Relaxed structures from a DFT study of the N vacancy at the I1 stacking fault on (0001) in InN (P63mc)

They can include metastable forms and reference structures, such as a clean host or a free molecule. Learned potentials proposed many of the starting structures, and made any amorphous part.

A guest at one site (In108N107, charge +1), relaxed in r2SCAN:
215
Lattice="10.6427 -6.1446 0 0 12.2892 0 -1.7738 1.0241 25.7689" pbc="T T T"
N 5.321 -3.071 2.156
N 8.893 -3.071 2.155
N 0.012 0.021 2.154
N 3.534 0.022 2.155
N 7.093 0.002 2.153
N 5.297 3.074 2.155
N 8.869 3.073 2.156
N 0.012 6.124 2.155
N 3.536 6.124 2.155
N 7.097 6.146 2.153
N 1.774 9.216 2.153
In 0.015 2.058 2.845
In 3.529 2.06 2.844
In 1.774 5.102 2.845
In 7.099 -4.097 2.851
In 5.32 -1.018 2.851
In 8.863 -1.02 2.854
In 7.091 2.048 2.851
In 5.327 5.124 2.854
In 8.87 5.125 2.851
In 0.003 8.19 2.851
In 3.544 8.191 2.851
In 1.774 11.26 2.854
N 7.099 -4.094 5.014
N 5.318 -1.021 5.014
N 8.867 -1.022 5.015
N 0.014 2.057 4.998
N 3.534 2.057 4.997
N 7.091 2.05 5.014
N 1.774 5.105 4.998
N 5.324 5.122 5.015
N 8.872 5.124 5.014
N 0.001 8.189 5.014
N 3.547 8.189 5.014
N 1.774 11.263 5.015
In 5.322 -3.072 5.713
In 8.869 -3.068 5.712
In 0.003 -0.002 5.712
In 3.545 -0.001 5.712
In 7.092 0.002 5.717
In 1.774 3.073 5.742
In 5.322 3.077 5.712
In 8.869 3.073 5.713
In -0.003 6.144 5.712
In 3.551 6.144 5.712
In 7.098 6.147 5.717
In 1.774 9.214 5.717
N 5.322 -3.072 7.877
N 8.873 -3.074 7.874
N 0.001 0.004 7.874
N 3.548 0.004 7.874
N 7.096 0 7.88
N 1.774 3.073 7.893
N 5.318 3.071 7.874
N 8.869 3.073 7.877
N 0.004 6.143 7.874
N 3.545 6.143 7.874
N 7.095 6.145 7.88
N 1.774 9.218 7.88
In 7.096 -4.095 8.577
In 1.775 -1.023 8.577
In 5.321 -1.024 8.577
In 8.87 -1.024 8.577
In -0.002 2.047 8.588
In 3.551 2.047 8.588
In 7.095 2.049 8.577
In 1.774 5.124 8.588
In 5.321 5.12 8.577
In 8.87 5.121 8.577
In 0 8.192 8.577
In 3.549 8.192 8.577
N 7.097 -4.095 10.743
N 1.775 -1.024 10.742
N 5.321 -1.024 10.742
N 8.87 -1.024 10.742
N 0.001 2.048 10.749
N 3.549 2.048 10.749
N 7.095 2.049 10.743
N 1.775 5.121 10.749
N 5.322 5.12 10.742
N 8.871 5.121 10.743
N 0.001 8.192 10.743
N 3.549 8.192 10.743
In 5.322 -3.072 11.443
In 8.869 -3.071 11.446
In 0.001 -0.001 11.446
In 3.548 -0.001 11.447
In 7.095 0 11.442
In 1.774 3.072 11.449
In 5.323 3.073 11.447
In 8.87 3.072 11.443
In -0.001 6.145 11.446
In 3.55 6.145 11.446
In 7.096 6.145 11.442
In 1.775 9.216 11.442
N 5.322 -3.072 13.617
N 8.869 -3.072 13.62
N 0.001 -0.001 13.62
N 3.548 0 13.62
N 7.095 0 13.616
N 1.774 3.072 13.621
N 5.322 3.073 13.62
N 8.869 3.072 13.617
N 0 6.144 13.619
N 3.549 6.145 13.619
N 7.096 6.145 13.617
N 1.774 9.216 13.617
In 8.869 -5.121 14.317
In 3.548 -2.049 14.317
In 7.095 -2.048 14.317
In 1.774 1.024 14.319
In 5.322 1.024 14.318
In 8.868 1.024 14.317
In 0 4.096 14.319
In 3.548 4.097 14.319
In 7.096 4.097 14.317
In 1.774 7.169 14.317
In 5.322 7.169 14.317
In 0.001 10.24 14.318
N 8.869 -5.12 16.488
N 3.548 -2.049 16.488
N 7.095 -2.048 16.488
N 1.774 1.024 16.489
N 5.322 1.024 16.488
N 8.869 1.024 16.488
N 0 4.096 16.49
N 3.547 4.096 16.489
N 7.095 4.096 16.488
N 1.774 7.168 16.488
N 5.321 7.169 16.488
N 0 10.241 16.488
In 5.322 -3.072 17.177
In 8.869 -3.072 17.177
In 0 0 17.177
In 3.548 0 17.177
In 7.096 0 17.178
In 1.774 3.072 17.178
In 5.322 3.072 17.176
In 8.869 3.072 17.176
In 0 6.145 17.177
In 3.547 6.145 17.178
In 7.096 6.145 17.177
In 1.774 9.216 17.177
N 5.322 -3.071 19.35
N 3.547 0 19.35
N 5.321 3.073 19.35
N 8.869 3.071 19.35
N 7.096 6.145 19.35
N 8.869 -3.072 19.351
N 0 0.001 19.352
N 7.096 0 19.352
N 1.773 3.073 19.352
N 0 6.145 19.352
N 3.547 6.145 19.352
N 1.774 9.216 19.35
In 8.869 -5.12 20.036
In 3.547 -2.048 20.034
In 7.095 -2.048 20.036
In 1.774 1.024 20.036
In 5.321 1.025 20.033
In 8.869 1.024 20.036
In 0 4.097 20.034
In 3.547 4.096 20.036
In 7.095 4.096 20.034
In 1.773 7.169 20.036
In 5.322 7.169 20.034
In 0 10.241 20.034
N 8.868 -5.117 22.214
N 3.547 -2.048 22.209
N 7.097 -2.049 22.215
N 1.773 1.027 22.214
N 5.321 1.025 22.208
N 8.871 1.023 22.215
N -0.001 4.097 22.215
N 3.545 4.096 22.214
N 7.095 4.097 22.209
N 1.771 7.168 22.215
N 5.321 7.169 22.208
N -0.001 10.241 22.208
In 5.32 -3.072 22.892
In 8.87 -3.071 22.891
In 3.548 0 22.891
In 7.093 0.001 22.891
In 1.772 3.073 22.891
In 5.322 3.072 22.891
In 8.868 3.074 22.892
In 0 6.143 22.891
In 3.549 6.146 22.891
In 7.094 6.144 22.891
In 1.773 9.219 22.892
In 0 12.288 22.891
N 5.323 -3.07 25.067
N 8.878 -3.066 25.087
N 3.545 0.002 25.067
N 7.093 0.002 25.066
N 1.764 3.078 25.086
N 5.319 3.074 25.067
N 8.869 3.07 25.067
N 0 6.135 25.087
N 3.549 6.147 25.066
N 7.097 6.147 25.067
N 1.773 9.215 25.067
N 0 12.288 25.066
In 7.089 -2.042 25.75
In 1.771 1.017 25.75
In 0 4.097 25.747
In 3.553 4.103 25.75
In -1.772 13.306 25.749
In 3.547 -2.047 25.752
In 5.318 1.026 25.751
In 8.861 1.027 25.75
In 7.095 4.097 25.752
In 1.781 7.172 25.75
In 5.323 7.171 25.751
In 0 10.239 25.751

A guest at one site (In108N107, charge +1), relaxed in r2SCAN:
215
Lattice="10.6427 -6.1446 0 0 12.2892 0 -1.7738 1.0241 25.7689" pbc="T T T"
N 3.547 0.017 2.136
N 1.787 3.065 2.136
N 5.307 3.065 2.136
N 5.32 -3.068 2.152
N 8.873 -3.073 2.152
N 7.097 -0.001 2.153
N 8.865 3.071 2.152
N 0.003 6.142 2.152
N 3.547 6.148 2.153
N 7.092 6.142 2.152
N 1.774 9.222 2.152
N -0.002 12.288 2.153
In 1.77 -1.022 2.85
In 5.325 -1.022 2.85
In -0.001 2.045 2.85
In 7.095 2.045 2.85
In 1.777 5.123 2.85
In 5.318 5.123 2.85
In 7.095 -4.096 2.851
In 8.871 -1.025 2.855
In 3.547 2.049 2.881
In 8.866 5.119 2.855
In 0 8.193 2.851
In 3.547 8.196 2.855
N 7.095 -4.096 5.015
N 1.777 -1.021 5.012
N 5.318 -1.021 5.012
N 8.868 -1.023 5.018
N 3.548 2.049 5.032
N 0.004 2.05 5.012
N 7.091 2.05 5.012
N 1.774 5.117 5.012
N 5.321 5.117 5.012
N 8.869 5.121 5.018
N 0 8.193 5.015
N 3.547 8.193 5.018
In 5.322 -3.071 5.715
In 8.869 -3.073 5.715
In 0.001 0.001 5.715
In 3.547 -0.003 5.726
In 7.094 0.001 5.715
In 1.771 3.074 5.726
In 5.324 3.074 5.726
In 8.868 3.072 5.715
In 0.001 6.145 5.715
In 3.547 6.144 5.715
In 7.094 6.145 5.715
In 1.773 9.218 5.715
N 5.322 -3.071 7.881
N 8.869 -3.073 7.881
N 0 0.001 7.88
N 3.547 0 7.888
N 7.095 0.001 7.88
N 1.773 3.073 7.887
N 5.322 3.073 7.888
N 8.868 3.072 7.881
N 0.001 6.145 7.881
N 3.547 6.144 7.88
N 7.094 6.145 7.881
N 1.773 9.218 7.881
In 7.095 -4.096 8.578
In 1.772 -1.024 8.582
In 5.323 -1.024 8.582
In 8.869 -1.024 8.578
In -0.001 2.048 8.582
In 3.548 2.049 8.584
In 7.096 2.048 8.582
In 1.774 5.122 8.582
In 5.321 5.122 8.582
In 8.869 5.121 8.578
In 0 8.193 8.578
In 3.548 8.194 8.578
N 7.095 -4.096 10.746
N 1.774 -1.024 10.749
N 5.322 -1.024 10.749
N 8.869 -1.024 10.746
N 0 2.048 10.748
N 3.548 2.049 10.75
N 7.096 2.048 10.749
N 1.774 5.121 10.748
N 5.322 5.121 10.749
N 8.869 5.121 10.746
N 0 8.193 10.746
N 3.548 8.193 10.746
In 5.321 -3.073 11.443
In 8.869 -3.072 11.443
In 0 0 11.444
In 3.548 0 11.445
In 7.096 0 11.445
In 1.773 3.073 11.445
In 5.322 3.073 11.445
In 8.87 3.073 11.443
In 0 6.145 11.443
In 3.548 6.145 11.444
In 7.096 6.145 11.444
In 1.774 9.216 11.444
N 5.321 -3.072 13.62
N 8.869 -3.072 13.62
N 0 0.001 13.621
N 3.548 0.001 13.621
N 7.095 0 13.621
N 1.774 3.073 13.622
N 5.321 3.073 13.621
N 8.869 3.073 13.62
N 0 6.145 13.62
N 3.547 6.145 13.621
N 7.096 6.145 13.621
N 1.774 9.217 13.621
In 8.869 -5.12 14.316
In 3.548 -2.048 14.315
In 7.095 -2.048 14.315
In 1.774 1.024 14.316
In 5.321 1.025 14.316
In 8.869 1.025 14.315
In 0 4.097 14.316
In 3.548 4.097 14.316
In 7.095 4.097 14.315
In 1.774 7.169 14.316
In 5.321 7.169 14.315
In 0 10.242 14.315
N 8.869 -5.12 16.49
N 3.548 -2.047 16.488
N 7.096 -2.049 16.488
N 1.774 1.025 16.49
N 5.321 1.025 16.49
N 8.87 1.024 16.488
N 0 4.097 16.49
N 3.547 4.097 16.49
N 7.094 4.096 16.488
N 1.774 7.168 16.49
N 5.32 7.169 16.488
N 0 10.242 16.488
In 5.321 -3.072 17.172
In 8.869 -3.071 17.175
In 0 0.001 17.175
In 3.547 0 17.174
In 7.096 0 17.172
In 1.774 3.073 17.173
In 5.321 3.073 17.174
In 8.869 3.073 17.172
In 0 6.145 17.175
In 3.548 6.145 17.175
In 7.095 6.145 17.172
In 1.774 9.218 17.172
N 5.321 -3.072 19.347
N 7.095 0 19.347
N 8.869 3.073 19.347
N 7.095 6.145 19.347
N 1.774 9.218 19.347
N 8.871 -3.07 19.353
N 0.002 0.002 19.353
N 3.545 0.002 19.353
N 1.774 3.073 19.353
N 5.319 3.074 19.353
N 0 6.142 19.353
N 3.548 6.142 19.353
In 3.548 -2.049 20.03
In 7.094 -2.047 20.03
In 1.774 1.026 20.03
In 5.323 1.024 20.029
In 8.868 1.025 20.03
In 0.001 4.096 20.03
In 3.546 4.096 20.03
In 7.096 4.097 20.03
In 1.774 7.171 20.029
In 5.322 7.17 20.03
In 8.867 7.168 20.029
In 0 10.24 20.03
N 3.547 -2.045 22.206
N 7.097 -2.049 22.206
N 1.774 1.035 22.225
N 5.323 1.023 22.204
N 8.871 1.023 22.206
N 0.009 4.091 22.225
N 3.538 4.092 22.225
N 7.093 4.096 22.206
N 1.774 7.171 22.204
N 5.319 7.168 22.206
N 8.867 7.168 22.204
N 0 10.244 22.206
In 5.321 -3.072 22.89
In 8.863 -3.078 22.888
In 3.556 -0.002 22.888
In 7.098 -0.001 22.889
In 1.774 3.073 22.886
In 5.327 3.067 22.888
In 8.869 3.073 22.89
In 7.093 6.144 22.889
In 0.002 6.153 22.888
In 3.545 6.153 22.888
In 1.774 9.22 22.889
In -0.008 12.287 22.888
N 5.321 -3.072 25.063
N 8.893 -3.073 25.062
N 0.011 0.022 25.062
N 3.536 0.022 25.062
N 7.097 0 25.06
N 5.297 3.072 25.062
N 8.869 3.073 25.063
N 0.013 6.124 25.062
N 3.535 6.124 25.062
N 7.093 6.144 25.06
N 1.774 9.219 25.06
In 3.544 -2.044 25.758
In 7.099 -2.047 25.758
In 1.774 1.044 25.751
In 5.327 1.021 25.761
In 0.016 4.087 25.751
In 3.53 4.087 25.751
In 7.091 4.098 25.758
In -1.773 7.165 25.758
In 1.774 7.176 25.761
In 5.32 7.165 25.758
In 8.863 7.166 25.761
In 0.003 10.245 25.758
